Computed properties of Hf3Ti6CN2 (C2/m)

Hf3Ti6CN2 was modelled from ZrTi2N (Cmmm; itself a constructed crystal) by replacing 33.3% of the N by C in an ordered pattern, then replacing Zr by Hf.

r2SCAN: meta-GGA DFT (our DFT code), gave the structure
HSE06: hybrid DFT (our DFT code), relaxed for itself
PBEsol: plane-wave DFT (our DFT code), relaxed for itself
PET-OMat-S: machine-learned potential, relaxed for itself

Computing times, on virtual CPUs of a shared AMD EPYC server
Method | k-points | One run
r2SCAN (our DFT code) | 5×5×5 | 64 s on 1 CPU
PBEsol (our DFT code) | 5×5×5 | 46 s on 1 CPU
SCAN+rVV10 (VASP) | 5×5×5 | not given
r2SCAN+D3(BJ)-ATM+SOC (our DFT code) | 5×5×5 | 1.8 min on 12 CPUs
HSE06 (our DFT code) | 5×5×5 | 64 s on 6 CPUs
HSE03 (our DFT code) | 5×5×5 | 67 s on 6 CPUs
PET-OMat-S | n/a | under 1 s on 1 CPU
One run is the wall time to compute the 12-atom cell from scratch, at fixed geometry with those k-points, plus any analysis of its bands, orbitals and charges, which differs between methods.

The formation energy's elemental references include diamond-cubic C. HSE06 tends to make a metal's bands too wide and its moments too large, so a GGA is often nearer to measurement. The density of states is a broadened average over interpolated bands, and can be 20% or more from the value at the Fermi level itself.

Property | r2SCAN | HSE06 | PBEsol | PET-OMat-S
Formation energy (eV/atom) | −0.931 | −0.905 | −0.901 | −0.844
Volume per atom (Å³) | 15.07 | 15.01 | 14.69 | 15.15
Bulk modulus (GPa) | n/a | n/a | 150 | 134
Density of states within 0.4 eV of E_F (states/eV per atom) | 0.59 | 0.43 | 0.66 | n/a
Shear modulus (GPa) | n/a | n/a | 89 | 72
Debye temperature from elasticity (K) | n/a | n/a | 447 | 405

It has no band gap in r2SCAN, and the states at the Fermi level are mainly Ti d and Hf d. It has none in HSE06 or HSE03 either.

At 0 K, r2SCAN finds no imaginary vibration at the zone centre.

data_Hf3Ti6CN2
_symmetry_space_group_name_H-M 'C2/m'
_symmetry_Int_Tables_number 12
_cell_length_a 7.655
_cell_length_b 8.543
_cell_length_c 5.54
_cell_angle_alpha 90
_cell_angle_beta 93.38
_cell_angle_gamma 90
loop_
_atom_site_label
_atom_site_fract_x
_atom_site_fract_y
_atom_site_fract_z
C1 0 0 0.5
N1 0.6661 0 0.1672
Ti1 0.1675 0.1625 0.669
Ti2 0 0.3401 0
Hf1 0.1671 0 0.1651
Hf2 0 0.5 0.5